Relaxed crystal structures

Cs2VTe3 (C2/m), relaxed in r2SCAN+rVV10:
{"group": "C2/m", "cell": {"a": 14.687, "b": 7.883, "c": 10.765, "beta": 122.61}, "sites": [["Cs", "4i", 0.0911, 0, 0.3619], ["Cs", "4i", 0.2925, 0, 0.1748], ["V", "4i", 0.394, 0, 0.832], ["Te", "4g", 0, 0.2449, 0], ["Te", "4i", 0.2043, 0, 0.7716], ["Te", "4i", 0.3997, 0, 0.6047]]}

CsVTe2 (C2/m), relaxed in r2SCAN+rVV10:
{"group": "C2/m", "cell": {"a": 14.284, "b": 6.281, "c": 7.913, "beta": 120.55}, "sites": [["Cs", "4i", 0.1671, 0, 0.6361], ["V", "4g", 0, 0.2555, 0], ["Te", "4i", 0.1684, 0, 0.1258], ["Te", "4i", 0.4786, 0, 0.7176]]}

CsVS2 (Immm), relaxed in r2SCAN+rVV10:
{"group": "Immm", "cell": {"a": 5.722, "b": 7.139, "c": 11.627}, "sites": [["Cs", "4i", 0, 0, 0.3244], ["V", "4e", 0.2549, 0, 0], ["S", "4g", 0, 0.2396, 0], ["S", "4j", 0.5, 0, 0.1529]]}

Cs2VF6 (P63mc), relaxed in r2SCAN+rVV10:
{"group": "P6_3mc", "cell": {"a": 6.197, "c": 9.928}, "sites": [["Cs", "2b", "1/3", "2/3", 0.89], ["Cs", "2a", 0, 0, 0.6172], ["V", "2b", "1/3", "2/3", 0.2753], ["F", "6c", 0.1903, 0.8097, 0.3788], ["F", "6c", 0.4721, 0.5279, 0.1645]]}

CsVO2 (I-42d), relaxed in r2SCAN+rVV10:
{"group": "I-42d", "cell": {"a": 6.048, "c": 7.958}, "sites": [["Cs", "4b", 0, 0, 0.5], ["V", "4a", 0, 0, 0], ["O", "8d", 0.0869, 0.25, 0.125]]}

CsVTe2 (P4222), relaxed in r2SCAN+rVV10:
{"group": "P4_222", "cell": {"a": 6.621, "c": 13.972}, "sites": [["Cs", "4o", 0.2606, 0.2606, 0.75], ["V", "2a", 0, 0, 0], ["V", "2d", 0.5, 0, 0], ["Te", "8p", 0.2488, 0.2383, 0.0928]]}

CsVH3 (P63/mmc), relaxed in r2SCAN+rVV10:
{"group": "P6_3/mmc", "cell": {"a": 6.347, "c": 4.942}, "sites": [["Cs", "2d", "1/3", "2/3", 0.75], ["V", "2a", 0, 0, 0], ["H", "6h", 0.129, 0.258, 0.25]]}

CsVH3 (Ama2), relaxed in r2SCAN+rVV10:
{"group": "Ama2", "cell": {"a": 12.387, "b": 7.716, "c": 7.715}, "sites": [["Cs", "8c", 0.0653, 0.247, 0], ["V", "4b", 0.25, 0.0031, 0.2563], ["V", "4b", 0.25, 0.2481, 0.5022], ["H", "4b", 0.25, 0.0078, 0.4933], ["H", "4b", 0.25, 0.2399, 0.262], ["H", "4b", 0.25, 0.2607, 0.744], ["H", "4b", 0.25, 0.4897, 0.5141], ["H", "8c", 0.1167, 0.0578, 0.3114]]}

CsVH3 (P4/mmm), relaxed in r2SCAN+rVV10:
{"group": "P4/mmm", "cell": {"a": 3.784, "c": 11.37}, "sites": [["Cs", "2h", 0.5, 0.5, 0.3374], ["V", "2f", 0, 0.5, 0], ["H", "1a", 0, 0, 0], ["H", "4i", 0, 0.5, 0.1521], ["H", "1b", 0, 0, 0.5]]}

Cs2VS3 (Cmcm), relaxed in r2SCAN+rVV10:
{"group": "Cmcm", "cell": {"a": 12.26, "b": 9.026, "c": 6.479}, "sites": [["Cs", "8g", 0.1575, 0.1639, 0.25], ["V", "4c", 0, 0.5842, 0.25], ["S", "4c", 0, 0.8247, 0.25], ["S", "8e", 0.3759, 0, 0]]}

CsVF3 (P63/mmc), relaxed in r2SCAN+rVV10:
{"group": "P6_3/mmc", "cell": {"a": 6.212, "c": 5.21}, "sites": [["Cs", "2d", "1/3", "2/3", 0.75], ["V", "2a", 0, 0, 0], ["F", "6h", 0.1493, 0.2986, 0.25]]}
